Relaxed structures: PbTi2SnO6

In PbTi2SnO6, one Ti atom in 8 was replaced by Mn or Zr. All runs used one cell of 40 atoms, in which the atoms and the lattice relaxed.

PbTi2SnO6 (Amm2), relaxed in HSE06:
{"group": "Amm2", "cell": {"a": 3.795, "b": 7.562, "c": 9.531}, "sites": [["O", "2b", 0.5, 0, 0.3453], ["O", "2b", 0.5, 0, 0.8219], ["O", "4d", 0, 0.2384, 0.3331], ["O", "4e", 0.5, 0.226, 0.0956], ["Pb", "2a", 0, 0, 0.9994], ["Sn", "2a", 0, 0, 0.4764], ["Ti", "4e", 0.5, 0.2491, 0.7731]]}

PbTi2SnO6 (Amm2), relaxed in r2SCAN:
{"group": "Amm2", "cell": {"a": 3.819, "b": 7.607, "c": 9.25}, "sites": [["O", "2b", 0.5, 0, 0.346], ["O", "2b", 0.5, 0, 0.8216], ["O", "4d", 0, 0.2376, 0.3327], ["O", "4e", 0.5, 0.2272, 0.0893], ["Pb", "2a", 0, 0, 0.0047], ["Sn", "2a", 0, 0, 0.4809], ["Ti", "4e", 0.5, 0.2486, 0.7746]]}

Mn substituting for Ti in PbTi2SnO6 (Amm2), 1 in 8, spin-polarized, relaxed in HSE06:
40
Lattice="-7.5808 0 0 3.7904 -7.551 0.0196 0 -0.0239 9.4133" pbc="T T T"
Sn -3.802 -3.787 0.213
Sn 0.012 -3.787 0.213
O -5.686 -3.773 1.479
O -1.895 -3.778 1.471
O -3.791 -5.579 1.586
O 0.001 -5.579 1.586
O -3.799 -1.976 1.585
O 0.008 -1.976 1.585
O -5.686 -0.019 1.649
O -1.895 -0.014 1.691
Ti -1.895 -5.678 2.139
Ti 1.895 -5.696 2.147
Ti -1.895 -1.883 2.145
Ti -5.686 -1.889 2.168
O -1.895 -5.513 3.836
O 1.895 -5.506 3.846
O -1.895 -2.065 3.845
O -5.686 -2.058 3.868
Pb -3.79 -3.793 4.712
Pb 0 -3.793 4.712
Sn -3.777 -0.019 4.922
Sn -0.013 -0.019 4.922
O -5.686 -0.035 6.186
O -1.895 -0.02 6.186
O -3.79 -5.76 6.302
O 0 -5.76 6.302
O -3.816 -1.816 6.311
O 0.026 -1.816 6.311
O -1.895 -3.791 6.396
O -5.686 -3.746 6.411
Mn -5.686 -1.885 6.713
Ti -1.895 -5.672 6.865
Ti 1.895 -5.635 6.868
Ti -1.895 -1.917 6.859
O -5.686 -1.679 8.409
O -1.895 -1.751 8.549
O -1.895 -5.857 8.556
O 1.895 -5.827 8.552
Pb -7.548 -0.071 9.365
Pb -3.824 -0.071 9.365

Mn substituting for Ti in PbTi2SnO6 (Amm2), 1 in 8, spin-polarized, relaxed in PBEsol (doubtful: it relaxed to a cell whose proportions differ from the given one's by over 8%):
40
Lattice="-7.649 0 0 3.8245 -7.6328 0.0267 0 -0.035 8.683" pbc="T T T"
Sn -3.86 -3.81 0.086
Sn 0.035 -3.81 0.086
O -5.737 -3.784 1.414
O -1.912 -3.809 1.386
O -3.826 -5.634 1.48
O 0.001 -5.634 1.48
O -3.847 -1.982 1.502
O 0.022 -1.982 1.502
O -5.737 -0.034 1.534
O -1.912 -0.02 1.558
Ti 1.912 -5.777 1.916
Ti -1.912 -5.746 1.911
Ti -1.912 -1.903 1.942
Ti -5.737 -1.898 2.035
O -1.912 -5.63 3.654
O 1.912 -5.629 3.662
O -1.912 -2.036 3.682
O -5.737 -2.026 3.786
Pb -3.815 -3.873 4.251
Pb -0.01 -3.873 4.251
Sn 0.032 -7.645 4.451
Sn 3.793 -7.645 4.451
O -5.737 -0.035 5.711
O 1.912 -7.644 5.767
O -3.825 -5.823 5.844
O 0.001 -5.823 5.844
O -3.842 -1.844 5.826
O 0.018 -1.844 5.826
O -1.912 -3.851 5.91
O -5.737 -3.802 5.92
Mn -5.737 -1.917 6.067
Ti -1.912 -5.744 6.305
Ti 1.912 -5.684 6.319
Ti -1.912 -1.954 6.268
O -5.737 -1.777 7.801
O -1.912 -5.892 8.036
O 1.912 -5.824 8.049
O -1.912 -1.836 8.005
Pb -7.597 -0.121 8.518
Pb -3.876 -0.121 8.518

Mn substituting for Ti in PbTi2SnO6 (Amm2), 1 in 8, spin-polarized, relaxed in r2SCAN:
40
Lattice="-7.6386 0 0 3.8193 -7.6089 0.0243 0 -0.0308 9.0715" pbc="T T T"
Sn -3.838 -3.81 0.165
Sn 0.019 -3.81 0.165
O -5.729 -3.791 1.435
O -1.91 -3.804 1.421
O -3.82 -5.613 1.534
O 0.001 -5.613 1.534
O -3.833 -1.994 1.542
O 0.013 -1.994 1.542
O -5.729 -0.025 1.592
O -1.91 -0.017 1.633
Ti -1.91 -5.727 2.039
Ti 1.91 -5.75 2.045
Ti -5.729 -1.898 2.102
Ti -1.91 -1.896 2.056
O -1.91 -5.575 3.761
O 1.91 -5.566 3.769
O -5.729 -2.059 3.83
O -1.91 -2.069 3.778
Pb -3.818 -3.838 4.492
Pb -0.001 -3.838 4.492
Sn -3.799 -0.017 4.695
Sn -0.02 -0.017 4.695
O -5.729 -0.036 5.947
O 1.91 -7.627 5.987
O -3.819 -5.815 6.085
O 0 -5.815 6.085
O -3.843 -1.826 6.078
O 0.023 -1.826 6.078
O -5.729 -3.782 6.182
O -1.91 -3.829 6.169
Mn -5.729 -1.903 6.421
Ti -1.91 -5.718 6.604
Ti 1.91 -5.674 6.616
Ti -1.91 -1.941 6.585
O -5.729 -1.717 8.135
O -1.91 -5.903 8.318
O 1.91 -5.857 8.323
O -1.91 -1.785 8.299
Pb -7.597 -0.093 8.963
Pb -3.861 -0.093 8.963

Zr substituting for Ti in PbTi2SnO6 (Amm2), 1 in 8, relaxed in HSE06:
40
Lattice="-7.6402 0 0 3.8201 -7.6113 -0.0345 0 0.041 9.5209" pbc="T T T"
Pb -3.806 -7.597 -0.003
Pb -0.014 -7.597 -0.003
Sn -3.828 -3.78 0.228
Sn 0.008 -3.78 0.228
O -1.91 -3.792 1.44
O 1.91 -3.804 1.46
O -3.818 -5.594 1.579
O -0.002 -5.594 1.579
O -3.809 -1.988 1.592
O -0.011 -1.988 1.592
O -1.91 -7.577 1.696
O 1.91 -7.599 1.691
Ti -1.91 -5.691 2.132
Ti 1.91 -5.708 2.131
Ti -5.73 -1.878 2.115
Ti -1.91 -1.882 2.15
O -1.91 -5.485 3.825
O 1.91 -5.528 3.823
O -5.73 -2.081 3.806
O -1.91 -2.09 3.836
Pb -3.807 -3.805 4.714
Pb -0.013 -3.805 4.714
Sn -3.831 -7.561 4.925
Sn 0.011 -7.561 4.925
O -1.91 -7.555 6.173
O -1.91 0.022 6.195
O -3.815 -5.788 6.303
O -0.005 -5.788 6.303
O -3.771 -1.791 6.306
O -0.049 -1.791 6.306
O 1.91 -3.864 6.394
O -1.91 -3.789 6.423
Ti -1.91 -5.668 6.876
Ti 1.91 -5.721 6.873
Ti -1.91 -1.891 6.893
Zr -5.73 -1.906 7
O -1.91 -5.868 8.568
O 1.91 -5.868 8.568
O -1.91 -1.678 8.583
O -5.73 -1.619 8.871

Zr substituting for Ti in PbTi2SnO6 (Amm2), 1 in 8, relaxed in PBEsol:
40
Lattice="-7.6933 0 0 3.8467 -7.6728 -0.0263 0 0.0339 8.9208" pbc="T T T"
Sn -3.852 -3.813 0.118
Sn 0.006 -3.813 0.118
O -1.923 -3.827 1.36
O 1.923 -3.842 1.396
O -3.845 -5.655 1.484
O -0.002 -5.655 1.484
O -3.837 -2.008 1.517
O -0.009 -2.008 1.517
O -1.923 -7.647 1.615
O -1.923 0.005 1.602
Ti -1.923 -5.751 1.956
Ti 1.923 -5.759 1.955
Ti -5.77 -1.889 1.951
Ti -1.923 -1.899 1.977
O -1.923 -5.569 3.683
O 1.923 -5.633 3.682
O -5.77 -2.058 3.691
O -1.923 -2.067 3.697
Pb -3.834 -3.836 4.331
Pb -0.012 -3.836 4.331
Sn -3.862 -7.614 4.517
Sn 0.016 -7.614 4.517
O -1.923 -7.603 5.799
O -1.923 0.02 5.827
O -3.843 -5.829 5.936
O -0.004 -5.829 5.936
O -3.789 -1.81 5.907
O -0.058 -1.81 5.907
O 1.923 -3.906 5.988
O -1.923 -3.819 6.033
Ti 1.923 -5.766 6.425
Ti -1.923 -5.705 6.428
Ti -1.923 -1.914 6.432
Zr -5.77 -1.929 6.496
O -1.923 -5.866 8.157
O 1.923 -5.879 8.158
O -1.923 -1.736 8.161
O -5.77 -1.714 8.401
Pb -3.848 -7.623 8.844
Pb 0.001 -7.623 8.844

Zr substituting for Ti in PbTi2SnO6 (Amm2), 1 in 8, relaxed in r2SCAN:
40
Lattice="-7.6934 0 0 3.8467 -7.6619 -0.0318 0 0.0393 9.2096" pbc="T T T"
Sn -3.851 -3.806 0.176
Sn 0.005 -3.806 0.176
O -1.923 -3.819 1.383
O 1.923 -3.834 1.408
O -3.845 -5.628 1.524
O -0.002 -5.628 1.524
O -3.835 -2.012 1.549
O -0.012 -2.012 1.549
O 1.923 -7.651 1.629
O -1.923 -7.63 1.657
Ti -1.923 -5.736 2.044
Ti 1.923 -5.747 2.041
Ti -5.77 -1.886 2.026
Ti -1.923 -1.893 2.061
O -5.77 -2.091 3.744
O 1.923 -5.576 3.752
O -1.923 -5.527 3.757
O -1.923 -2.097 3.768
Pb -3.836 -3.829 4.505
Pb -0.011 -3.829 4.505
Sn -3.858 -7.611 4.722
Sn 0.011 -7.611 4.722
O -1.923 -7.601 5.969
O -1.923 0.022 5.989
O -3.842 -5.833 6.109
O -0.005 -5.833 6.109
O -3.794 -1.797 6.098
O -0.053 -1.797 6.098
O 1.923 -3.899 6.181
O -1.923 -3.812 6.222
Ti 1.923 -5.759 6.641
Ti -1.923 -5.699 6.645
Ti -1.923 -1.907 6.657
Zr -5.77 -1.927 6.754
O -1.923 -5.888 8.36
O 1.923 -5.899 8.359
O -1.923 -1.697 8.371
O -5.77 -1.658 8.645
Pb -3.845 -7.602 9.159
Pb -0.002 -7.602 9.159
